Relaxed structures: Hg0.625Zn0.375S/ZnS0.3125Se0.6875 on ZnS0.5625Se0.4375(001)

Each layer is strained to the substrate's lattice, and an alloy is one quasirandom cell.

Bulk Hg0.625Zn0.375S, strained in its (001) plane (Hg0.625Zn0.375S), relaxed in r2SCAN+rVV10:
{"group": "Pm", "cell": {"a": 7.767, "b": 7.767, "c": 12.005, "beta": 90.0}, "sites": [["Hg", "1a", 0.5017, 0, 0.0523], ["Hg", "1a", 0.9847, 0, 0.5707], ["Hg", "1a", 0.997, 0, 0.0546], ["Hg", "1b", 0.002, 0.5, 0.0588], ["Hg", "2c", 0.2567, 0.2571, 0.8079], ["Hg", "2c", 0.2579, 0.2559, 0.3205], ["Hg", "2c", 0.7437, 0.2568, 0.3183], ["S", "1a", 0.25, 0, 0.1882], ["S", "1a", 0.2637, 0, 0.6793], ["S", "1a", 0.7279, 0, 0.7013], ["S", "1a", 0.7491, 0, 0.1912], ["S", "1b", 0.2492, 0.5, 0.6671], ["S", "1b", 0.2705, 0.5, 0.1752], ["S", "1b", 0.7343, 0.5, 0.1778], ["S", "1b", 0.7491, 0.5, 0.6876], ["S", "2c", 0.5042, 0.2499, 0.462], ["S", "2c", 0.5168, 0.268, 0.9332], ["S", "2c", 0.9839, 0.2511, 0.92], ["S", "2c", 0.9981, 0.2669, 0.4491], ["Zn", "1a", 0.5053, 0, 0.5695], ["Zn", "1b", 0.5059, 0.5, 0.0552], ["Zn", "1b", 0.5064, 0.5, 0.5694], ["Zn", "1b", 0.9924, 0.5, 0.5692], ["Zn", "2c", 0.7442, 0.2563, 0.8053]]}

A superlattice of the two layers (17 Hg, 33 S, 15 Se and 31 Zn atoms), relaxed in r2SCAN:
96
Lattice="7.7669 0 0 0 7.7669 0 0 0 34.9064" pbc="T T T"
Hg 0.087 3.888 0.696
Zn 3.862 3.958 0.674
Hg 3.848 7.718 0.739
Hg 0.025 7.763 0.708
S 5.718 3.904 2.057
S 2.105 3.904 2.182
S 5.837 7.758 2.295
S 1.924 7.757 2.376
Hg 5.776 2.029 3.766
Hg 5.798 5.744 3.801
Hg 2.009 1.999 3.91
Hg 1.991 5.773 3.944
S 7.722 2.09 5.391
S 7.723 5.696 5.431
S 3.953 1.944 5.542
S 3.953 5.823 5.551
Zn 3.936 0.001 6.827
Zn 3.939 3.881 6.829
Hg 7.646 0.026 6.851
Zn 7.703 3.88 6.852
S 1.944 3.879 7.997
S 2.056 0.003 8.14
S 5.811 3.881 8.25
S 5.651 0.001 8.417
Zn 5.775 1.994 9.647
Zn 5.776 5.772 9.645
Hg 2.007 1.994 9.688
Hg 2.005 5.771 9.679
S 7.639 1.961 11.006
S 7.641 5.801 11.004
S 4.026 2.101 11.19
S 4.024 5.664 11.188
Hg 3.921 7.766 12.568
Hg 7.692 7.763 12.586
Zn 3.951 3.882 12.683
Hg 7.725 3.882 12.675
S 2.07 3.876 14.045
S 1.926 0.001 14.135
S 5.708 3.878 14.187
S 5.814 0.002 14.267
Hg 1.964 1.961 15.724
Hg 1.976 5.798 15.71
Hg 5.799 5.811 15.843
Hg 5.811 1.951 15.855
S 0.045 1.939 17.402
S 3.842 1.932 17.445
S 0.045 5.825 17.373
S 3.841 5.832 17.441
Zn 0.015 3.895 18.65
Zn 3.869 3.882 18.694
Zn 0.064 7.752 18.677
Zn 3.814 7.766 18.746
Se 1.926 3.895 20.119
Se 5.841 3.897 20.089
S 1.918 7.75 20.105
Se 5.842 7.75 20.092
Zn 1.878 1.876 21.448
Zn 5.892 1.944 21.506
Zn 1.935 5.886 21.506
Zn 5.829 5.82 21.564
Se 3.867 1.945 22.839
S 0.017 5.821 22.848
S 3.865 5.819 22.839
S 0.02 1.943 22.85
Zn 0.002 7.764 24.136
Zn 0.062 3.885 24.17
Zn 3.82 3.942 24.225
Zn 3.882 7.706 24.184
S 1.927 3.893 25.583
Se 5.839 3.889 25.587
Se 1.929 7.757 25.594
Se 5.838 7.759 25.592
Zn 5.828 1.937 27.032
Zn 1.938 2.005 26.95
Zn 1.932 5.761 26.973
Zn 5.836 5.828 27.038
Se 0.024 1.929 28.448
Se 3.859 1.935 28.431
Se 3.864 5.83 28.433
Se 0.022 5.836 28.453
Zn 3.817 0.001 29.904
Zn 0 3.887 29.865
Zn 3.886 3.882 29.861
Zn 0.07 7.762 29.933
Se 1.944 3.894 31.286
Se 5.826 3.894 31.293
S 1.959 7.753 31.303
Se 5.812 7.753 31.295
Zn 1.912 1.887 32.645
Zn 5.868 1.942 32.718
Zn 1.969 5.875 32.7
Zn 5.804 5.82 32.773
S 0.028 1.926 33.971
S 0.024 5.844 33.963
Se 3.866 2.034 34.087
S 3.864 5.732 34.071
